Relaxed structures from a DFT study of Mn on Mo's site in free-standing monolayer 2H-MoTe2

They can include metastable forms and reference structures, such as a clean host or a free molecule. Learned potentials proposed many of the starting structures, and made any amorphous part.

A slab (MnMo35Te72, charge +2, net moment 1 μB), relaxed in r2SCAN+rVV10:
108
Lattice="21.2375 0 0 -10.6187 18.3922 0 0 0 20" pbc="T T F"
Te 7.087 2.045 8.207
Te 10.619 2.045 8.196
Te 14.156 2.046 8.207
Te 17.691 2.05 8.186
Te 3.554 2.054 8.192
Te -1.769 5.131 8.18
Te 1.775 5.13 8.179
Te 5.312 5.114 8.203
Te 8.851 5.112 8.202
Te 12.39 5.11 8.203
Te 15.927 5.112 8.206
Te -3.54 8.176 8.202
Te 0 8.174 8.212
Te 3.544 8.178 8.204
Te 7.084 8.174 8.197
Te 10.619 8.173 8.202
Te 14.158 8.175 8.196
Te -5.31 11.235 8.203
Te -1.768 11.241 8.2
Te 1.772 11.24 8.199
Te 5.31 11.236 8.203
Te 8.847 11.237 8.203
Te 12.394 11.235 8.206
Te -7.063 14.297 8.179
Te -3.537 14.305 8.213
Te 0.001 14.303 8.199
Te 3.54 14.307 8.212
Te 7.065 14.294 8.178
Te 10.619 14.29 8.193
Te -5.292 17.362 8.179
Te -1.765 17.375 8.203
Te 1.769 17.373 8.202
Te 5.292 17.361 8.178
Te 0 2.038 8.276
Te -8.856 17.378 8.274
Te 8.856 17.378 8.276
Mn 0.003 0.001 10
Mo 3.616 0.018 10.001
Mo 10.623 0.008 10
Mo 17.619 0.02 10
Mo 1.821 3.125 10.001
Mo 5.313 3.069 10.001
Mo 8.859 3.068 10
Mo 12.381 3.064 10
Mo 15.938 3.061 10
Mo 19.414 3.125 10.001
Mo -3.532 6.129 10.001
Mo 0.004 6.112 10.001
Mo 3.535 6.132 10.001
Mo 7.078 6.135 10
Mo 10.622 6.13 10
Mo 14.159 6.139 10
Mo -1.775 9.202 10.001
Mo 1.774 9.2 10
Mo 5.32 9.191 10
Mo 8.847 9.197 10
Mo 12.392 9.19 10
Mo 15.924 9.189 10
Mo -7.074 12.274 10
Mo -3.54 12.252 10
Mo 0.003 12.26 10
Mo 3.541 12.258 10
Mo 7.077 12.27 10
Mo 10.62 12.257 10
Mo -5.325 15.336 10
Mo -1.76 15.335 10
Mo 1.762 15.332 10
Mo 5.329 15.335 10
Mo 8.824 15.257 10
Mo 12.413 15.257 10
Mo -3.547 18.383 10.001
Mo 3.548 18.387 10
Te 0 2.037 11.725
Te -8.857 17.378 11.727
Te 8.856 17.378 11.724
Te 7.087 2.045 11.793
Te 10.619 2.045 11.804
Te 14.156 2.045 11.793
Te 17.691 2.049 11.814
Te 3.554 2.054 11.809
Te -1.769 5.131 11.821
Te 1.775 5.13 11.822
Te 5.313 5.114 11.798
Te 8.851 5.112 11.798
Te 12.39 5.11 11.798
Te 15.927 5.111 11.795
Te -3.541 8.176 11.799
Te 0 8.175 11.789
Te 3.544 8.178 11.797
Te 7.084 8.174 11.803
Te 10.619 8.173 11.798
Te 14.157 8.175 11.804
Te -5.31 11.235 11.797
Te -1.768 11.242 11.801
Te 1.772 11.24 11.801
Te 5.31 11.236 11.796
Te 8.847 11.237 11.797
Te 12.393 11.235 11.794
Te -7.063 14.297 11.822
Te -3.537 14.305 11.787
Te 0.001 14.304 11.801
Te 3.54 14.307 11.788
Te 7.065 14.294 11.822
Te 10.619 14.29 11.807
Te -5.292 17.362 11.822
Te -1.765 17.375 11.798
Te 1.77 17.373 11.798
Te 5.292 17.361 11.821

A slab (MnMo35Te72, charge +2, net moment 3 μB), relaxed in r2SCAN+rVV10:
108
Lattice="21.2375 0 0 -10.6187 18.3922 0 0 0 20" pbc="T T F"
Te 7.095 2.042 8.208
Te 10.625 2.048 8.195
Te 14.155 2.044 8.2
Te 17.691 2.037 8.189
Te 3.573 2.063 8.19
Te -1.762 5.118 8.175
Te 1.777 5.139 8.151
Te 5.315 5.124 8.207
Te 8.857 5.114 8.204
Te 12.393 5.11 8.202
Te 15.932 5.109 8.213
Te -3.544 8.173 8.2
Te -0.004 8.167 8.221
Te 3.546 8.179 8.203
Te 7.085 8.178 8.196
Te 10.621 8.178 8.201
Te 14.16 8.176 8.196
Te -5.314 11.238 8.199
Te -1.772 11.239 8.198
Te 1.763 11.237 8.198
Te 5.302 11.235 8.201
Te 8.847 11.238 8.2
Te 12.39 11.244 8.213
Te -7.068 14.308 8.176
Te -3.548 14.306 8.221
Te -0.006 14.301 8.197
Te 3.528 14.299 8.204
Te 7.052 14.284 8.188
Te 10.609 14.303 8.189
Te 8.806 17.346 8.22
Te -5.279 17.363 8.152
Te -1.763 17.374 8.203
Te 1.762 17.367 8.201
Te 5.278 17.358 8.189
Te 0.023 2.011 8.317
Te -8.864 17.408 8.316
Mo 3.688 0.033 10
Mo 10.624 0.011 10
Mo 14.147 0.001 9.999
Mo 15.933 3.05 10
Mo 5.326 3.077 10
Mo 8.864 3.066 10
Mo 12.39 3.063 10
Mo 19.405 3.124 10
Mo 1.872 3.179 10
Mo -3.515 6.129 10
Mo 0.015 6.088 10
Mo 3.519 6.13 10
Mo 7.086 6.142 10
Mo 10.628 6.137 10
Mo 14.157 6.14 10
Mo -1.788 9.201 10
Mo 1.778 9.2 10
Mo 5.321 9.196 10
Mo 8.848 9.199 10
Mo 12.394 9.19 10
Mo 15.925 9.195 10
Mo -3.546 12.244 10
Mo -7.069 12.284 10
Mo -0.002 12.261 10
Mo 3.53 12.255 9.999
Mo 7.073 12.252 9.999
Mo 10.606 12.274 10
Mo 12.407 15.246 10
Mo -1.762 15.333 10
Mo 1.759 15.322 10
Mo 5.304 15.324 9.999
Mo 8.815 15.277 9.999
Mo -5.338 15.362 10
Mn 10.475 18.308 9.999
Mo -3.55 18.374 10
Mo 7.019 18.389 9.999
Te 0.022 2.011 11.682
Te -8.865 17.408 11.684
Te 7.095 2.042 11.792
Te 10.625 2.048 11.805
Te 14.156 2.044 11.799
Te 17.691 2.037 11.81
Te 3.573 2.063 11.809
Te -1.762 5.118 11.825
Te 1.777 5.139 11.849
Te 5.315 5.124 11.793
Te 8.857 5.114 11.796
Te 12.392 5.11 11.798
Te 15.932 5.108 11.787
Te -3.544 8.172 11.801
Te -0.003 8.167 11.779
Te 3.546 8.179 11.796
Te 7.085 8.178 11.804
Te 10.621 8.178 11.799
Te 14.16 8.176 11.804
Te -5.314 11.238 11.801
Te -1.771 11.239 11.802
Te 1.764 11.237 11.802
Te 5.302 11.235 11.798
Te 8.847 11.238 11.799
Te 12.389 11.245 11.786
Te -7.068 14.308 11.824
Te -3.548 14.306 11.779
Te -0.006 14.302 11.802
Te 3.528 14.299 11.795
Te 7.052 14.284 11.81
Te 10.609 14.303 11.81
Te 8.807 17.346 11.778
Te -5.279 17.363 11.848
Te -1.763 17.374 11.797
Te 1.762 17.367 11.798
Te 5.278 17.358 11.81

A slab (MnMo35Te72, charge +2, net moment 5 μB), relaxed in r2SCAN+rVV10:
108
Lattice="21.2375 0 0 -10.6187 18.3922 0 0 0 20" pbc="T T F"
Te -1.769 5.137 8.148
Te 1.77 5.136 8.147
Te 3.565 2.049 8.201
Te 7.091 2.042 8.204
Te 14.147 2.042 8.204
Te 17.673 2.048 8.201
Te 10.619 2.052 8.198
Te 5.312 5.123 8.212
Te 8.852 5.114 8.202
Te 12.386 5.114 8.201
Te 15.926 5.123 8.212
Te -3.546 8.177 8.2
Te 0 8.165 8.228
Te 3.547 8.177 8.201
Te 7.082 8.18 8.193
Te 10.619 8.182 8.205
Te 14.156 8.18 8.193
Te -5.304 11.235 8.199
Te -1.765 11.237 8.196
Te 1.765 11.237 8.195
Te 5.304 11.235 8.2
Te 8.849 11.25 8.21
Te 12.389 11.25 8.209
Te -7.048 14.292 8.182
Te -3.533 14.3 8.214
Te 0 14.301 8.198
Te 3.533 14.299 8.215
Te 7.048 14.291 8.181
Te 10.618 14.32 8.183
Te -5.253 17.353 8.15
Te -1.757 17.371 8.202
Te 1.758 17.371 8.202
Te 5.253 17.351 8.15
Te 0 1.999 8.349
Te -8.796 17.366 8.274
Te 8.795 17.366 8.275
Mo 3.708 0.002 10
Mo 10.62 0.012 10
Mo 17.529 0.001 10
Mo 5.326 3.071 10
Mo 8.853 3.068 10
Mo 12.386 3.068 10
Mo 15.914 3.071 10
Mo 1.861 3.19 10
Mo 19.377 3.19 10
Mo -3.509 6.133 10
Mo 0.002 6.076 10
Mo 3.509 6.132 10
Mo 7.088 6.149 10
Mo 10.62 6.137 10
Mo 14.15 6.149 10
Mo -1.789 9.203 10
Mo 1.789 9.203 10
Mo 5.32 9.195 10
Mo 8.841 9.2 10
Mo 12.397 9.201 10
Mo 15.919 9.195 10
Mo -3.533 12.245 10
Mo 3.533 12.245 10
Mo -7.065 12.267 10
Mo 0 12.259 10
Mo 7.065 12.267 10
Mo 10.62 12.299 10
Mo 8.81 15.244 10
Mo 12.425 15.246 10
Mo -1.759 15.327 10
Mo 1.759 15.327 10
Mo -5.313 15.352 10
Mo 5.314 15.35 10
Mn 10.62 18.222 10
Mo -3.539 18.378 10
Mo 3.539 18.377 10
Te 0 1.999 11.651
Te -8.796 17.366 11.726
Te 8.796 17.366 11.725
Te 3.565 2.049 11.799
Te 7.091 2.042 11.796
Te 14.147 2.042 11.796
Te 17.673 2.048 11.799
Te 10.619 2.052 11.802
Te 5.312 5.123 11.788
Te 8.852 5.114 11.798
Te 12.386 5.114 11.798
Te 15.926 5.123 11.788
Te -3.546 8.177 11.8
Te 0 8.165 11.772
Te 3.547 8.177 11.799
Te 7.083 8.18 11.807
Te 10.619 8.182 11.795
Te 14.156 8.18 11.807
Te -5.304 11.235 11.8
Te -1.765 11.237 11.804
Te 1.765 11.237 11.805
Te 5.304 11.235 11.801
Te 8.85 11.25 11.79
Te 12.389 11.249 11.791
Te -7.048 14.292 11.818
Te -3.533 14.3 11.786
Te 0 14.301 11.803
Te 3.533 14.299 11.786
Te 7.048 14.291 11.82
Te 10.618 14.32 11.817
Te -5.253 17.353 11.849
Te -1.757 17.371 11.798
Te 1.758 17.371 11.798
Te 5.253 17.351 11.85
Te -1.769 5.137 11.852
Te 1.77 5.136 11.853

A slab (MnMo35Te72, charge +1), relaxed in r2SCAN+rVV10:
108
Lattice="21.2375 0 0 -10.6187 18.3922 0 0 0 20" pbc="T T F"
Te 7.085 2.043 8.208
Te 10.618 2.047 8.2
Te 14.152 2.044 8.206
Te 3.554 2.052 8.197
Te 17.685 2.052 8.195
Te -1.771 5.13 8.181
Te 1.771 5.129 8.181
Te 5.313 5.114 8.208
Te 8.85 5.11 8.205
Te 12.388 5.11 8.205
Te 15.926 5.115 8.207
Te -3.543 8.177 8.206
Te 0 8.175 8.215
Te 3.544 8.176 8.206
Te 7.082 8.173 8.2
Te 10.619 8.173 8.205
Te 14.157 8.174 8.2
Te -5.309 11.236 8.206
Te -1.769 11.241 8.203
Te 1.77 11.24 8.202
Te 5.311 11.235 8.205
Te 8.847 11.234 8.207
Te 12.392 11.235 8.207
Te -7.062 14.295 8.182
Te -3.539 14.305 8.215
Te 0 14.304 8.203
Te 3.54 14.305 8.213
Te 7.064 14.294 8.18
Te 10.62 14.29 8.195
Te -5.291 17.362 8.182
Te -1.766 17.373 8.206
Te 1.766 17.373 8.205
Te 5.292 17.362 8.179
Te 0 2.034 8.277
Te -8.856 17.376 8.275
Te 8.858 17.376 8.274
Mn 0.001 -0.001 9.999
Mo 3.614 0.013 10.001
Mo 10.619 0.009 10.001
Mo 17.624 0.014 9.998
Mo 1.819 3.124 10.001
Mo 5.314 3.068 10.002
Mo 8.854 3.064 10.001
Mo 12.384 3.065 10
Mo 15.925 3.068 9.999
Mo 19.418 3.124 10
Mo -3.531 6.13 10
Mo 0 6.112 10.001
Mo 3.531 6.13 10.001
Mo 7.081 6.135 10.001
Mo 10.619 6.131 10.001
Mo 14.157 6.136 10
Mo -1.776 9.2 10.001
Mo 1.777 9.2 10.001
Mo 5.318 9.192 10
Mo 8.846 9.192 10
Mo 12.392 9.193 10.001
Mo 15.921 9.192 10.001
Mo -7.076 12.27 10.001
Mo -3.539 12.255 10.002
Mo 0.001 12.262 10.001
Mo 3.541 12.255 10
Mo 7.077 12.27 9.999
Mo 10.619 12.258 10
Mo -5.325 15.336 10.002
Mo -1.763 15.33 10.001
Mo 1.765 15.331 10
Mo 5.327 15.337 9.999
Mo 8.824 15.257 9.999
Mo 12.414 15.258 10
Mo -3.545 18.386 10.002
Mo 3.546 18.386 9.999
Te 0 2.034 11.723
Te -8.857 17.376 11.725
Te 8.857 17.376 11.723
Te 7.085 2.044 11.795
Te 10.619 2.047 11.801
Te 14.153 2.044 11.793
Te 3.553 2.052 11.806
Te 17.685 2.051 11.804
Te -1.771 5.129 11.82
Te 1.771 5.129 11.82
Te 5.313 5.114 11.795
Te 8.851 5.11 11.797
Te 12.388 5.11 11.796
Te 15.926 5.114 11.793
Te -3.543 8.176 11.796
Te 0.001 8.175 11.787
Te 3.544 8.177 11.796
Te 7.082 8.173 11.801
Te 10.619 8.173 11.796
Te 14.156 8.173 11.801
Te -5.309 11.236 11.796
Te -1.768 11.241 11.799
Te 1.77 11.241 11.799
Te 5.311 11.236 11.795
Te 8.847 11.235 11.793
Te 12.392 11.235 11.794
Te -7.063 14.295 11.82
Te -3.539 14.305 11.788
Te 0.001 14.305 11.799
Te 3.541 14.306 11.786
Te 7.064 14.295 11.818
Te 10.619 14.29 11.804
Te -5.292 17.362 11.821
Te -1.766 17.373 11.796
Te 1.767 17.373 11.795
Te 5.292 17.362 11.818

A slab (MnMo35Te72, charge +1, net moment 2 μB), relaxed in r2SCAN+rVV10:
108
Lattice="21.2375 0 0 -10.6187 18.3922 0 0 0 20" pbc="T T F"
Te 7.096 2.044 8.213
Te 10.625 2.047 8.208
Te 14.151 2.042 8.213
Te 17.685 2.04 8.203
Te 3.571 2.063 8.191
Te -1.765 5.122 8.18
Te 1.777 5.144 8.157
Te 5.317 5.127 8.215
Te 8.855 5.113 8.216
Te 12.39 5.111 8.215
Te 15.93 5.11 8.219
Te -3.543 8.176 8.209
Te 0.001 8.171 8.228
Te 3.546 8.181 8.218
Te 7.084 8.179 8.214
Te 10.62 8.175 8.217
Te 14.156 8.173 8.206
Te -5.31 11.235 8.208
Te -1.768 11.24 8.208
Te 1.768 11.24 8.216
Te 5.304 11.234 8.223
Te 8.843 11.233 8.218
Te 12.389 11.24 8.219
Te -7.067 14.302 8.177
Te -3.543 14.307 8.224
Te 0 14.301 8.213
Te 3.529 14.298 8.225
Te 7.049 14.282 8.205
Te 10.608 14.294 8.203
Te 8.8 17.342 8.227
Te -5.278 17.359 8.153
Te -1.762 17.373 8.211
Te 1.763 17.368 8.218
Te 5.276 17.355 8.203
Te 0.022 2.011 8.312
Te -8.868 17.405 8.31
Mo 3.684 0.027 9.994
Mo 10.618 0.01 10.01
Mo 14.152 -0.001 10.014
Mo 5.323 3.075 10.001
Mo 8.862 3.064 10.008
Mo 12.388 3.065 10.011
Mo 15.925 3.056 10.008
Mo 19.415 3.125 10
Mo 1.866 3.179 9.997
Mo -3.518 6.131 10.004
Mo 0.012 6.092 10.003
Mo 3.521 6.129 10.007
Mo 7.084 6.142 10.012
Mo 10.623 6.133 10.012
Mo 14.16 6.137 10.009
Mo -1.781 9.2 10.007
Mo 1.778 9.201 10.013
Mo 5.318 9.191 10.017
Mo 8.849 9.195 10.016
Mo 12.395 9.193 10.01
Mo 15.921 9.192 10.006
Mo -7.069 12.28 10.003
Mo -3.543 12.25 10.005
Mo -0.004 12.26 10.013
Mo 3.534 12.255 10.02
Mo 7.075 12.256 10.018
Mo 10.609 12.262 10.01
Mo -1.762 15.333 10.007
Mo 1.76 15.325 10.016
Mo 5.304 15.324 10.017
Mo 8.814 15.276 10.009
Mo 12.413 15.251 9.998
Mo -5.339 15.357 9.998
Mn 10.473 18.309 9.998
Mo -3.551 18.376 10.001
Mo 7.019 18.388 10.008
Te 0.025 2.01 11.682
Te -8.866 17.408 11.681
Te 7.09 2.04 11.794
Te 10.623 2.047 11.812
Te 14.154 2.046 11.808
Te 17.692 2.043 11.808
Te 3.567 2.059 11.802
Te -1.764 5.119 11.825
Te 1.774 5.136 11.847
Te 5.313 5.119 11.798
Te 8.854 5.11 11.805
Te 12.393 5.111 11.806
Te 15.934 5.111 11.795
Te -3.543 8.174 11.802
Te -0.003 8.165 11.787
Te 3.542 8.174 11.808
Te 7.086 8.174 11.817
Te 10.625 8.175 11.808
Te 14.16 8.174 11.81
Te -5.312 11.238 11.801
Te -1.775 11.239 11.808
Te 1.762 11.237 11.815
Te 5.305 11.232 11.815
Te 8.849 11.234 11.812
Te 12.394 11.243 11.796
Te -7.068 14.306 11.822
Te -3.55 14.309 11.782
Te -0.008 14.303 11.812
Te 3.528 14.3 11.811
Te 7.056 14.287 11.825
Te 10.616 14.3 11.808
Te 8.81 17.348 11.781
Te -5.284 17.36 11.842
Te -1.769 17.374 11.802
Te 1.76 17.372 11.809
Te 5.282 17.361 11.823

A slab (MnMo35Te72, charge +1, net moment 4 μB), relaxed in r2SCAN+rVV10:
108
Lattice="21.2375 0 0 -10.6187 18.3922 0 0 0 20" pbc="T T F"
Te -1.77 5.138 8.15
Te 1.769 5.138 8.15
Te 3.562 2.048 8.205
Te 7.09 2.044 8.211
Te 10.619 2.05 8.193
Te 14.147 2.044 8.211
Te 17.675 2.048 8.205
Te 5.309 5.122 8.206
Te 8.85 5.115 8.207
Te 12.388 5.115 8.207
Te 15.928 5.122 8.207
Te -3.545 8.176 8.206
Te 0 8.165 8.223
Te 3.545 8.177 8.206
Te 7.084 8.179 8.198
Te 10.619 8.18 8.202
Te 14.154 8.179 8.198
Te -5.306 11.233 8.2
Te -1.767 11.237 8.199
Te 1.766 11.236 8.199
Te 5.306 11.234 8.2
Te 8.846 11.243 8.209
Te 12.391 11.243 8.209
Te -7.052 14.291 8.183
Te -3.534 14.3 8.217
Te 0 14.298 8.197
Te 3.533 14.3 8.217
Te 7.052 14.291 8.182
Te 10.619 14.31 8.2
Te -5.257 17.349 8.153
Te 5.256 17.35 8.153
Te -1.758 17.371 8.205
Te 1.758 17.371 8.205
Te 0 1.999 8.349
Te -8.798 17.37 8.269
Te 8.798 17.371 8.269
Mo 3.704 0 10
Mo 10.619 0.016 10
Mo 17.534 0.001 10
Mo 5.319 3.079 10
Mo 8.861 3.064 10
Mo 12.376 3.064 10
Mo 15.918 3.079 10
Mo 1.854 3.194 10
Mo 19.383 3.194 10
Mo -3.515 6.126 10
Mo 0 6.082 10
Mo 3.515 6.126 10
Mo 7.076 6.143 10
Mo 10.619 6.14 10
Mo 14.161 6.143 10
Mo -1.78 9.2 10
Mo 1.78 9.2 10
Mo 5.319 9.196 10
Mo 8.848 9.197 10
Mo 12.39 9.197 10
Mo 15.918 9.196 10
Mo -3.537 12.246 10
Mo 3.537 12.246 10
Mo -7.064 12.266 10
Mo 0 12.259 10
Mo 7.064 12.266 10
Mo 10.619 12.272 10
Mo -8.804 15.259 10
Mo -5.317 15.347 10
Mo -1.754 15.326 10
Mo 1.754 15.327 10
Mo 5.317 15.347 10
Mo 8.804 15.26 10
Mn 10.618 18.218 10
Mo -3.543 18.374 10
Mo 3.542 18.374 10
Te 0 1.998 11.651
Te -8.799 17.371 11.73
Te 8.798 17.371 11.731
Te 3.562 2.048 11.794
Te 7.09 2.044 11.789
Te 10.619 2.05 11.807
Te 14.147 2.044 11.789
Te 17.675 2.048 11.795
Te 1.769 5.138 11.85
Te 5.309 5.122 11.793
Te 8.85 5.115 11.792
Te 12.387 5.115 11.793
Te 15.928 5.122 11.793
Te -3.545 8.177 11.794
Te 0 8.165 11.777
Te 3.545 8.177 11.793
Te 7.084 8.179 11.802
Te 10.619 8.18 11.798
Te 14.154 8.179 11.802
Te -5.305 11.233 11.8
Te -1.766 11.237 11.8
Te 1.767 11.237 11.8
Te 5.306 11.234 11.799
Te 8.846 11.243 11.791
Te 12.391 11.243 11.791
Te -7.052 14.291 11.817
Te -3.533 14.3 11.782
Te 0 14.298 11.803
Te 3.533 14.3 11.782
Te 7.052 14.291 11.817
Te 10.619 14.31 11.8
Te -5.257 17.349 11.847
Te 5.256 17.35 11.846
Te -1.758 17.371 11.794
Te 1.758 17.371 11.795
Te -1.77 5.138 11.85

A slab (MnMo35Te72, charge +1, net moment 6 μB), relaxed in r2SCAN+rVV10:
108
Lattice="21.2375 0 0 -10.6187 18.3922 0 0 0 20" pbc="T T F"
Te -1.772 5.17 8.145
Te 1.773 5.169 8.146
Te -7.029 14.273 8.145
Te 7.031 14.274 8.146
Te -5.256 17.343 8.146
Te 5.257 17.343 8.145
Te 3.543 2.045 8.219
Te 7.086 2.038 8.21
Te 10.619 2.048 8.195
Te 14.153 2.038 8.21
Te 17.698 2.045 8.222
Te 5.308 5.118 8.208
Te 8.849 5.109 8.209
Te 12.389 5.108 8.209
Te 15.93 5.117 8.21
Te -3.546 8.184 8.206
Te 0 8.183 8.223
Te 3.547 8.184 8.206
Te 7.083 8.172 8.196
Te 10.619 8.175 8.208
Te 14.155 8.172 8.196
Te -5.305 11.229 8.206
Te -1.765 11.243 8.198
Te 1.766 11.243 8.198
Te 5.305 11.23 8.206
Te 8.842 11.237 8.21
Te 12.397 11.237 8.209
Te -3.532 14.301 8.223
Te 0.001 14.3 8.198
Te 3.534 14.302 8.224
Te 10.62 14.302 8.218
Te -1.758 17.371 8.206
Te 1.759 17.372 8.206
Te 0 2.086 8.302
Te -8.81 17.349 8.299
Te 8.813 17.351 8.301
Mn 0.004 -0.001 9.994
Mo 10.619 0.015 10.002
Mo 5.32 3.074 10
Mo 8.858 3.058 10.001
Mo 12.381 3.058 10.002
Mo 15.918 3.072 10
Mo -1.831 3.234 9.999
Mo 1.835 3.231 9.998
Mo -3.516 6.137 10.001
Mo 0 6.104 10
Mo 3.517 6.136 10.001
Mo 7.077 6.141 10.001
Mo 10.619 6.131 10.002
Mo 14.161 6.141 10.002
Mo -1.782 9.21 10.002
Mo 1.782 9.211 10.002
Mo 5.323 9.19 10.002
Mo 8.839 9.192 10.001
Mo 12.399 9.193 10.001
Mo 15.915 9.189 10.002
Mo -3.534 12.244 10.002
Mo 3.534 12.244 10.002
Mo 10.62 12.25 10
Mo -7.063 12.279 10
Mo 0.001 12.262 10.002
Mo 7.063 12.28 10
Mo -8.738 15.19 9.998
Mo 8.741 15.19 9.998
Mo -5.333 15.34 9.999
Mo -1.751 15.33 10.001
Mo 1.752 15.33 10.002
Mo 5.335 15.342 10
Mo -6.905 18.366 9.998
Mo -3.546 18.368 10
Mo 3.548 18.369 10.001
Mo 6.904 18.362 9.999
Te 0.001 2.084 11.691
Te -8.812 17.35 11.694
Te 8.815 17.351 11.693
Te 3.542 2.045 11.778
Te 7.085 2.038 11.791
Te 10.619 2.048 11.808
Te 14.153 2.038 11.792
Te 17.698 2.044 11.777
Te 5.308 5.117 11.792
Te 8.849 5.109 11.794
Te 12.389 5.108 11.794
Te 15.931 5.117 11.792
Te -3.546 8.183 11.797
Te 0 8.182 11.779
Te 3.547 8.183 11.796
Te 7.083 8.172 11.807
Te 10.619 8.175 11.794
Te 14.155 8.172 11.807
Te -5.305 11.23 11.797
Te -1.765 11.242 11.805
Te 1.767 11.243 11.806
Te 5.307 11.23 11.797
Te 8.842 11.238 11.791
Te 12.396 11.238 11.792
Te -3.533 14.302 11.779
Te 0.001 14.301 11.806
Te 3.535 14.302 11.779
Te 10.62 14.303 11.778
Te -1.759 17.372 11.797
Te 1.76 17.372 11.797
Te -1.772 5.168 11.855
Te 1.773 5.167 11.853
Te -7.03 14.275 11.853
Te 7.033 14.275 11.853
Te -5.258 17.344 11.853
Te 5.259 17.344 11.855

A slab (MnMo35Te72, net moment 1 μB), relaxed in r2SCAN+rVV10:
108
Lattice="21.2375 0 0 -10.6187 18.3922 0 0 0 20" pbc="T T F"
Te 7.095 2.042 8.213
Te 10.624 2.044 8.201
Te 14.159 2.038 8.202
Te 17.701 2.036 8.207
Te 3.584 2.071 8.176
Te -1.757 5.113 8.177
Te 1.781 5.12 8.186
Te 5.316 5.125 8.215
Te 8.855 5.113 8.2
Te 12.393 5.109 8.204
Te 15.936 5.106 8.208
Te -3.539 8.171 8.205
Te 0.003 8.167 8.218
Te 3.542 8.181 8.199
Te 7.082 8.179 8.203
Te 10.621 8.179 8.205
Te 14.159 8.175 8.195
Te -5.313 11.242 8.205
Te -1.772 11.238 8.196
Te 1.763 11.237 8.202
Te 5.301 11.234 8.206
Te 8.844 11.242 8.204
Te 12.389 11.247 8.208
Te -7.072 14.314 8.175
Te -3.546 14.311 8.215
Te -0.005 14.3 8.201
Te 3.526 14.297 8.207
Te 7.044 14.284 8.184
Te 10.612 14.31 8.208
Te 5.275 17.35 8.184
Te 8.813 17.349 8.249
Te -5.297 17.375 8.183
Te -1.764 17.369 8.195
Te 1.761 17.366 8.203
Te 0.034 1.997 8.304
Te -8.875 17.424 8.302
Mo 10.616 0 9.997
Mo 3.641 0.075 10
Mo -1.797 3.119 10
Mo 1.886 3.118 10.002
Mo 5.323 3.073 10
Mo 8.866 3.072 9.998
Mo 12.395 3.061 9.996
Mo 15.927 3.056 9.997
Mo -3.517 6.121 9.997
Mo 0 6.103 10
Mo 7.095 6.142 9.999
Mo 10.622 6.132 9.996
Mo 14.164 6.137 9.995
Mo 3.528 6.154 10.001
Mo -1.775 9.202 9.997
Mo 1.781 9.2 10
Mo 5.308 9.194 10.001
Mo 8.848 9.203 9.999
Mo 12.397 9.197 9.996
Mo 15.921 9.192 9.995
Mo -7.077 12.286 9.996
Mo -3.538 12.255 9.996
Mo -0.008 12.257 9.998
Mo 3.531 12.255 10
Mo 7.068 12.261 10.001
Mo 10.61 12.264 9.999
Mo -8.818 15.277 9.999
Mo -5.335 15.341 9.997
Mo -1.762 15.335 9.997
Mo 1.76 15.323 9.998
Mo 5.299 15.321 10
Mo 8.791 15.266 10.001
Mn 10.516 18.334 10.002
Mo -3.527 18.371 9.998
Mo 3.534 18.383 9.998
Mo 6.999 18.373 10
Te 0.034 1.998 11.699
Te -8.874 17.423 11.698
Te 7.097 2.041 11.783
Te 10.625 2.044 11.793
Te 14.158 2.039 11.793
Te 17.699 2.038 11.792
Te 3.585 2.07 11.825
Te -1.76 5.114 11.821
Te 1.78 5.121 11.816
Te 5.317 5.125 11.785
Te 8.857 5.112 11.795
Te 12.394 5.109 11.787
Te 15.934 5.107 11.785
Te -3.541 8.171 11.787
Te 0.001 8.168 11.78
Te 3.542 8.182 11.803
Te 7.084 8.179 11.796
Te 10.623 8.178 11.788
Te 14.16 8.175 11.795
Te -5.313 11.241 11.786
Te -1.774 11.239 11.797
Te 1.761 11.238 11.796
Te 5.301 11.234 11.795
Te 8.845 11.241 11.795
Te 12.391 11.246 11.785
Te -7.07 14.312 11.82
Te -3.545 14.31 11.777
Te -0.007 14.3 11.794
Te 3.524 14.298 11.792
Te 7.043 14.284 11.817
Te 10.614 14.309 11.792
Te 8.812 17.349 11.753
Te -5.296 17.373 11.813
Te -1.763 17.368 11.799
Te 1.76 17.367 11.792
Te 5.273 17.351 11.815
